Relaxed structures: P63/mmc MoS2(0001) on P213 ZrOS(110)

10 cells of MoS2(0001) on 2 of ZrOS(110), with [1-100] along [001]; the film is strained by +3.8% and +1.7% in the plane and −0.9% along its normal. The learned potential PET-MAD placed the film on the substrate, for up to three pairs of terminations. DFT then relaxed up to 6 Å on each side of the interface, with the rest of the substrate held and the rest of the film rigid, and the same atoms of each slab alone.

The interface (40 Mo, 40 O, 120 S and 40 Zr atoms), relaxed in r2SCAN+rVV10:
240
Lattice="5.708 0 0 0 16.1447 0 0 0 57.6" pbc="T T F"
S 5.125 6.307 7.016
S 5.125 14.38 7.016
S 0.274 2.587 7.51
S 0.274 10.659 7.51
O 2.346 5.165 7.788
O 2.346 13.237 7.788
Zr 4.727 0.52 8.035
Zr 4.727 8.592 8.035
O 3.213 1.991 8.328
Zr 3.85 4.045 8.347
O 3.213 10.063 8.328
Zr 3.85 12.117 8.347
Zr 1.07 5.971 9.059
O 0.639 8.054 9.057
Zr 1.07 14.044 9.059
O 0.639 16.126 9.057
O 5.167 4.804 9.725
O 5.167 12.876 9.725
Zr 1.822 1.511 9.762
S 3.314 7.425 9.813
Zr 1.822 9.584 9.762
S 3.314 15.497 9.813
S 2.386 4.021 10.457
S 2.386 12.093 10.457
S 5.21 2.026 11.064
S 5.21 10.098 11.064
O 2.308 1.268 11.778
Zr 4.704 4.633 11.771
S 0.479 6.715 11.774
O 2.308 9.341 11.778
Zr 4.704 12.706 11.771
S 0.479 14.788 11.774
Zr 3.876 0 12.347
Zr 3.876 8.072 12.347
O 3.394 6.054 12.538
O 3.394 14.127 12.538
O 0.54 4.036 13.029
O 0.54 12.108 13.029
Zr 1.022 2.018 13.22
Zr 1.022 10.09 13.22
O 5.168 0.764 13.793
S 3.327 3.367 13.793
Zr 1.832 5.482 13.793
O 5.168 8.836 13.793
S 3.327 11.44 13.793
Zr 1.832 13.554 13.793
S 2.381 0 14.461
S 2.381 8.072 14.461
S 5.235 6.054 15.142
S 5.235 14.127 15.142
Zr 4.686 0.572 15.811
S 0.473 2.687 15.811
O 2.314 5.291 15.811
Zr 4.686 8.645 15.811
S 0.473 10.759 15.811
O 2.314 13.363 15.811
Zr 3.876 4.036 16.383
Zr 3.876 12.108 16.383
O 3.394 2.018 16.575
O 3.394 10.09 16.575
O 0.54 0 17.065
O 0.54 8.072 17.065
Zr 1.022 6.054 17.257
Zr 1.022 14.127 17.257
Zr 1.832 1.446 17.829
O 5.168 4.8 17.829
S 3.327 7.404 17.829
Zr 1.832 9.518 17.829
O 5.168 12.872 17.829
S 3.327 15.476 17.829
S 2.381 4.036 18.498
S 2.381 12.108 18.498
S 5.235 2.018 19.178
S 5.235 10.09 19.178
O 2.314 1.254 19.847
Zr 4.686 4.609 19.847
S 0.473 6.723 19.847
O 2.314 9.327 19.847
Zr 4.686 12.681 19.847
S 0.473 14.795 19.847
Zr 3.876 0 20.419
Zr 3.876 8.072 20.419
O 3.394 6.054 20.611
O 3.394 14.127 20.611
O 0.54 4.036 21.101
O 0.54 12.108 21.101
Zr 1.017 2.02 21.279
Zr 1.02 10.097 21.277
O 5.156 0.759 21.859
S 3.328 3.373 21.867
Zr 1.843 5.47 21.864
O 5.161 8.831 21.854
S 3.331 11.449 21.864
Zr 1.846 13.541 21.872
S 2.356 0.001 22.559
S 2.357 8.075 22.557
S 5.235 6.075 23.163
S 5.241 14.153 23.176
S 0.466 2.659 23.839
S 0.479 10.733 23.835
Zr 4.676 0.514 23.884
O 2.311 5.304 23.881
Zr 4.688 8.584 23.875
O 2.317 13.371 23.893
O 3.474 2.026 24.605
Zr 3.92 4.118 24.555
O 3.489 10.103 24.578
Zr 3.942 12.194 24.56
O 0.378 0.029 25.31
Zr 0.993 6.032 25.278
O 0.39 8.093 25.295
Zr 1.008 14.113 25.295
Zr 1.896 9.56 25.625
Zr 1.868 1.502 25.654
O 5.176 4.924 25.837
O 5.206 12.986 25.848
S 3.17 7.484 26.038
S 3.155 15.553 26.053
S 2.232 3.858 26.503
S 2.289 11.903 26.525
S 3.829 0.268 29.206
S 0.969 1.865 29.166
S 3.844 3.493 29.213
S 0.942 5.117 29.205
S 3.815 6.699 29.209
S 0.94 8.341 29.177
S 3.791 9.947 29.196
S 0.898 11.559 29.231
S 3.799 13.179 29.198
S 0.945 14.777 29.173
Mo 1.922 0.252 30.705
Mo 4.775 1.874 30.733
Mo 1.928 3.491 30.706
Mo 1.912 6.72 30.719
Mo 4.749 8.33 30.724
Mo 1.89 9.951 30.725
Mo 4.734 11.563 30.746
Mo 1.897 13.173 30.719
Mo 4.759 14.788 30.726
Mo 4.769 5.102 30.75
S 0.975 1.871 32.232
S 0.941 8.331 32.243
S 0.954 14.793 32.239
S 3.807 0.259 32.252
S 3.809 3.481 32.264
S 0.971 5.099 32.253
S 3.799 6.721 32.263
S 3.783 9.939 32.257
S 0.936 11.564 32.262
S 3.787 13.185 32.261
S 1.931 0.26 35.344
S 4.786 1.874 35.344
S 1.931 3.489 35.344
S 4.786 5.103 35.344
S 1.931 6.718 35.344
S 4.786 8.332 35.344
S 1.931 9.947 35.344
S 4.786 11.561 35.344
S 1.931 13.176 35.344
S 4.786 14.79 35.344
Mo 3.83 0.26 36.876
Mo 0.976 1.875 36.876
Mo 3.83 3.489 36.876
Mo 0.976 5.104 36.876
Mo 3.83 6.718 36.876
Mo 0.976 8.332 36.876
Mo 3.83 9.947 36.876
Mo 0.976 11.562 36.876
Mo 3.83 13.176 36.876
Mo 0.976 14.79 36.876
S 1.933 0.259 38.409
S 4.787 1.874 38.409
S 1.933 3.488 38.409
S 4.787 5.103 38.409
S 1.933 6.717 38.409
S 4.787 8.332 38.409
S 1.933 9.946 38.409
S 4.787 11.561 38.409
S 1.933 13.175 38.409
S 4.787 14.79 38.409
S 3.831 0.261 41.485
S 0.977 1.875 41.485
S 3.831 3.49 41.485
S 0.977 5.104 41.485
S 3.831 6.718 41.485
S 0.977 8.333 41.485
S 3.831 9.947 41.485
S 0.977 11.562 41.485
S 3.831 13.176 41.485
S 0.977 14.791 41.485
Mo 1.932 0.26 43.018
Mo 4.787 1.874 43.018
Mo 1.932 3.488 43.018
Mo 4.787 5.103 43.018
Mo 1.932 6.717 43.018
Mo 4.787 8.332 43.018
Mo 1.932 9.946 43.018
Mo 4.787 11.561 43.018
Mo 1.932 13.175 43.018
Mo 4.787 14.79 43.018
S 3.831 0.259 44.552
S 0.977 1.873 44.552
S 3.831 3.488 44.552
S 0.977 5.102 44.552
S 3.831 6.716 44.552
S 0.977 8.331 44.552
S 3.831 9.945 44.552
S 0.977 11.56 44.552
S 3.831 13.174 44.552
S 0.977 14.789 44.552
S 1.937 0.261 47.594
S 4.791 1.875 47.594
S 1.937 3.49 47.594
S 4.791 5.104 47.594
S 1.937 6.719 47.594
S 4.791 8.333 47.594
S 1.937 9.947 47.594
S 4.791 11.562 47.594
S 1.937 13.176 47.594
S 4.791 14.791 47.594
Mo 3.836 0.259 49.128
Mo 0.982 1.874 49.128
Mo 3.836 3.488 49.128
Mo 0.982 5.103 49.128
Mo 3.836 6.717 49.128
Mo 0.982 8.332 49.128
Mo 3.836 9.946 49.128
Mo 0.982 11.561 49.128
Mo 3.836 13.175 49.128
Mo 0.982 14.79 49.128
S 1.938 0.259 50.66
S 4.792 1.874 50.66
S 1.938 3.488 50.66
S 4.792 5.103 50.66
S 1.938 6.717 50.66
S 4.792 8.332 50.66
S 1.938 9.946 50.66
S 4.792 11.561 50.66
S 1.938 13.175 50.66
S 4.792 14.79 50.66

The strained slab of P63/mmc MoS2(0001) alone (40 Mo and 80 S atoms), relaxed in r2SCAN+rVV10:
120
Lattice="5.708 0 0 0 16.1447 0 0 0 34.56" pbc="T T F"
S 3.802 0.261 6.556
S 0.948 1.875 6.556
S 3.802 3.49 6.556
S 0.948 5.104 6.556
S 3.802 6.718 6.556
S 0.948 8.333 6.556
S 3.801 9.947 6.556
S 0.947 11.562 6.556
S 3.801 13.177 6.556
S 0.948 14.791 6.556
Mo 1.904 0.261 8.083
Mo 4.758 1.875 8.083
Mo 1.904 3.49 8.083
Mo 4.758 5.104 8.083
Mo 1.904 6.718 8.083
Mo 4.758 8.333 8.083
Mo 1.904 9.947 8.083
Mo 4.758 11.562 8.083
Mo 1.904 13.177 8.083
Mo 4.758 14.791 8.083
S 3.801 0.261 9.611
S 0.948 1.875 9.611
S 3.801 3.49 9.611
S 0.948 5.104 9.611
S 3.801 6.719 9.611
S 0.947 8.333 9.611
S 3.801 9.947 9.611
S 0.947 11.562 9.611
S 3.801 13.177 9.611
S 0.947 14.791 9.611
S 1.916 0.261 12.675
S 4.77 1.875 12.675
S 1.916 3.49 12.675
S 4.77 5.104 12.675
S 1.916 6.719 12.675
S 4.77 8.333 12.675
S 1.916 9.948 12.675
S 4.77 11.562 12.675
S 1.916 13.177 12.675
S 4.77 14.791 12.675
Mo 3.815 0.261 14.207
Mo 0.961 1.876 14.207
Mo 3.815 3.49 14.207
Mo 0.961 5.105 14.207
Mo 3.815 6.719 14.207
Mo 0.961 8.334 14.207
Mo 3.815 9.948 14.207
Mo 0.961 11.562 14.207
Mo 3.815 13.177 14.207
Mo 0.961 14.791 14.207
S 1.918 0.26 15.739
S 4.772 1.875 15.739
S 1.918 3.489 15.739
S 4.772 5.104 15.739
S 1.918 6.718 15.739
S 4.772 8.333 15.739
S 1.918 9.947 15.739
S 4.772 11.562 15.739
S 1.918 13.176 15.739
S 4.772 14.791 15.739
S 3.816 0.262 18.816
S 0.962 1.876 18.816
S 3.816 3.49 18.816
S 0.962 5.105 18.816
S 3.816 6.719 18.816
S 0.962 8.334 18.816
S 3.816 9.948 18.816
S 0.962 11.563 18.816
S 3.816 13.177 18.816
S 0.962 14.792 18.816
Mo 1.917 0.261 20.349
Mo 4.771 1.875 20.349
Mo 1.917 3.489 20.349
Mo 4.771 5.104 20.349
Mo 1.917 6.718 20.349
Mo 4.771 8.333 20.349
Mo 1.917 9.947 20.349
Mo 4.771 11.562 20.349
Mo 1.917 13.176 20.349
Mo 4.771 14.791 20.349
S 3.815 0.26 21.883
S 0.961 1.874 21.883
S 3.815 3.489 21.883
S 0.961 5.103 21.883
S 3.815 6.718 21.883
S 0.961 8.332 21.883
S 3.815 9.947 21.883
S 0.961 11.561 21.883
S 3.815 13.175 21.883
S 0.961 14.79 21.883
S 1.921 0.262 24.925
S 4.776 1.876 24.925
S 1.921 3.49 24.925
S 4.776 5.105 24.925
S 1.921 6.72 24.925
S 4.776 8.334 24.925
S 1.921 9.948 24.925
S 4.776 11.563 24.925
S 1.921 13.177 24.925
S 4.776 14.792 24.925
Mo 3.82 0.26 26.459
Mo 0.966 1.875 26.459
Mo 3.82 3.489 26.459
Mo 0.966 5.104 26.459
Mo 3.82 6.718 26.459
Mo 0.966 8.333 26.459
Mo 3.82 9.947 26.459
Mo 0.966 11.562 26.459
Mo 3.82 13.176 26.459
Mo 0.966 14.791 26.459
S 1.922 0.26 27.991
S 4.776 1.875 27.991
S 1.922 3.489 27.991
S 4.776 5.104 27.991
S 1.922 6.718 27.991
S 4.776 8.333 27.991
S 1.922 9.947 27.991
S 4.776 11.562 27.991
S 1.922 13.176 27.991
S 4.776 14.791 27.991
